Relaxed structures: P4/nmm LaSF(001) on Fd-3m Si(110)

4 cells of LaSF(001) on 3 of Si(110), with [110] along [001]; the film is strained by +0.9% and −4.9% in the plane and +2.4% along its normal. The learned potential PET-MAD placed the film on the substrate, for up to three pairs of terminations. DFT then relaxed up to 6 Å on each side of the interface, with the rest of the substrate held and the rest of the film rigid, and the same atoms of each slab alone.

The interface (24 F, 6 H, 24 La, 24 S and 72 Si atoms), relaxed in r2SCAN+rVV10:
150
Lattice="0 5.431 0 -11.5209 0 0 0 0 57.6" pbc="T T F"
H -11.513 2.223 6.916
H -7.673 2.223 6.916
H -3.832 2.223 6.916
H -9.589 4.58 6.916
H -5.749 4.58 6.916
H -1.909 4.58 6.916
Si -9.593 0.02 8.132
Si -5.753 0.02 8.132
Si -1.913 0.02 8.132
Si -11.513 1.355 8.133
Si -7.672 1.355 8.133
Si -3.832 1.355 8.133
Si -11.515 2.723 10.032
Si -7.675 2.723 10.032
Si -3.834 2.723 10.032
Si -9.594 4.077 10.031
Si -5.754 4.077 10.031
Si -1.914 4.077 10.031
Si -9.599 0.004 11.946
Si -5.758 0.004 11.946
Si -1.918 0.004 11.946
Si -11.517 1.359 11.945
Si -7.677 1.359 11.945
Si -3.836 1.359 11.945
Si -7.681 2.716 13.859
Si -3.84 2.716 13.859
Si 0 2.716 13.859
Si -9.601 4.073 13.859
Si -5.76 4.073 13.859
Si -1.92 4.073 13.859
Si -9.601 0 15.779
Si -5.76 0 15.779
Si -1.92 0 15.779
Si -7.681 1.358 15.779
Si -3.84 1.358 15.779
Si 0 1.358 15.779
Si -7.681 2.716 17.7
Si -3.84 2.716 17.7
Si 0 2.716 17.7
Si -9.601 4.073 17.7
Si -5.76 4.073 17.7
Si -1.92 4.073 17.7
Si -9.601 0 19.62
Si -5.76 0 19.62
Si -1.92 0 19.62
Si -7.681 1.358 19.62
Si -3.84 1.358 19.62
Si 0 1.358 19.62
Si -7.681 2.716 21.54
Si -3.84 2.716 21.54
Si 0 2.716 21.54
Si -9.601 4.073 21.54
Si -5.76 4.073 21.54
Si -1.92 4.073 21.54
Si -9.601 0 23.46
Si -5.76 0 23.46
Si -1.92 0 23.46
Si -7.681 1.358 23.46
Si -3.84 1.358 23.46
Si 0 1.358 23.46
Si -7.681 2.704 25.401
Si -3.842 2.704 25.401
Si -0.001 2.731 25.367
Si -5.762 4.048 25.379
Si -9.607 4.077 25.376
Si -1.917 4.077 25.376
Si -9.665 0.037 27.262
Si -1.862 0.037 27.262
Si -7.698 1.278 27.299
Si -3.829 1.279 27.299
Si -0.003 1.464 27.323
Si -5.763 5.369 27.331
Si -7.897 2.789 29.076
Si -3.633 2.789 29.076
Si -5.765 3.855 29.185
Si -9.674 4.261 29.234
Si -1.856 4.26 29.234
Si -0.004 2.757 29.295
S -8.418 2.023 31.15
S -3.113 2.023 31.15
S -5.766 4.833 31.179
S -0.006 4.897 31.731
La -8.714 4.796 32.21
La -2.818 4.796 32.21
La -5.766 2.11 32.345
La -0.006 2.123 32.323
F -7.168 0.725 33.8
F -4.366 0.725 33.8
F -7.19 3.468 33.813
F -4.344 3.467 33.813
F -9.942 0.821 33.872
F -1.591 0.82 33.872
F -9.983 3.418 33.864
F -1.55 3.418 33.864
La -0.006 4.834 35.434
La -8.629 2.109 35.549
La -2.905 2.109 35.549
La -5.767 4.825 35.526
S -5.767 2.11 36.354
S -0.006 2.11 36.354
S -8.647 4.826 36.354
S -2.887 4.826 36.354
S -8.646 2.11 38.459
S -2.886 2.11 38.459
S -5.766 4.825 38.459
S -0.005 4.825 38.459
La -5.767 2.108 39.335
La -0.007 2.108 39.335
La -8.648 4.824 39.335
La -2.887 4.824 39.335
F -10.088 0.752 40.957
F -7.207 0.752 40.956
F -4.327 0.752 40.957
F -1.447 0.752 40.956
F -10.088 3.467 40.956
F -7.208 3.467 40.957
F -4.327 3.467 40.956
F -1.447 3.467 40.957
La -8.647 2.11 42.578
La -2.887 2.11 42.578
La -5.767 4.825 42.578
La -0.007 4.825 42.578
S -5.767 2.11 43.453
S -0.006 2.11 43.453
S -8.647 4.826 43.453
S -2.887 4.826 43.453
S -8.646 2.11 45.558
S -2.886 2.11 45.558
S -5.766 4.825 45.558
S -0.005 4.825 45.558
La -5.768 2.107 46.434
La -0.008 2.107 46.434
La -8.649 4.823 46.434
La -2.888 4.823 46.434
F -10.084 0.749 48.069
F -7.205 0.749 48.069
F -4.323 0.749 48.069
F -1.445 0.749 48.069
F -10.085 3.465 48.069
F -7.204 3.464 48.069
F -4.325 3.465 48.069
F -1.443 3.464 48.069
La -8.645 2.106 49.713
La -2.885 2.106 49.713
La -5.765 4.822 49.713
La -0.005 4.822 49.713
S -5.764 2.11 50.663
S -0.004 2.11 50.663
S -8.645 4.825 50.663
S -2.884 4.825 50.663

The strained slab of P4/nmm LaSF(001) alone (24 F, 24 La and 24 S atoms), relaxed in r2SCAN+rVV10:
72
Lattice="0 5.431 0 -11.5209 0 0 0 0 33.6" pbc="T T F"
S -8.651 2.108 7.117
S -2.891 2.108 7.117
S -5.771 4.824 7.117
S -0.01 4.824 7.117
La -5.771 2.108 8.072
La -0.011 2.108 8.072
La -8.651 4.824 8.072
La -2.891 4.824 8.072
F -10.091 0.751 9.697
F -7.211 0.75 9.697
F -4.33 0.751 9.697
F -1.45 0.75 9.697
F -10.091 3.466 9.697
F -7.211 3.466 9.697
F -4.331 3.466 9.697
F -1.45 3.466 9.697
La -8.651 2.108 11.321
La -2.89 2.108 11.321
La -5.771 4.824 11.321
La -0.01 4.824 11.321
S -5.771 2.108 12.199
S -0.01 2.108 12.199
S -8.651 4.824 12.199
S -2.891 4.824 12.199
S -8.65 2.108 14.304
S -2.889 2.108 14.304
S -5.77 4.823 14.304
S -0.009 4.823 14.304
La -5.771 2.107 15.18
La -0.011 2.107 15.18
La -8.652 4.822 15.18
La -2.891 4.822 15.18
F -10.092 0.75 16.802
F -7.212 0.75 16.8
F -4.331 0.75 16.802
F -1.451 0.75 16.8
F -10.092 3.465 16.8
F -7.212 3.465 16.802
F -4.331 3.465 16.8
F -1.451 3.465 16.802
La -8.651 2.108 18.422
La -2.891 2.108 18.422
La -5.771 4.824 18.422
La -0.011 4.824 18.422
S -5.771 2.108 19.298
S -0.01 2.108 19.298
S -8.651 4.824 19.298
S -2.891 4.824 19.298
S -8.65 2.108 21.403
S -2.889 2.108 21.403
S -5.77 4.823 21.403
S -0.009 4.823 21.403
La -5.772 2.106 22.279
La -0.012 2.106 22.279
La -8.653 4.821 22.279
La -2.892 4.821 22.279
F -10.088 0.747 23.913
F -7.209 0.747 23.913
F -4.327 0.747 23.913
F -1.449 0.747 23.913
F -10.089 3.463 23.913
F -7.207 3.462 23.913
F -4.329 3.463 23.913
F -1.447 3.462 23.913
La -8.649 2.104 25.557
La -2.889 2.104 25.557
La -5.769 4.82 25.557
La -0.009 4.82 25.557
S -5.769 2.108 26.507
S -0.008 2.108 26.507
S -8.649 4.823 26.507
S -2.888 4.823 26.507
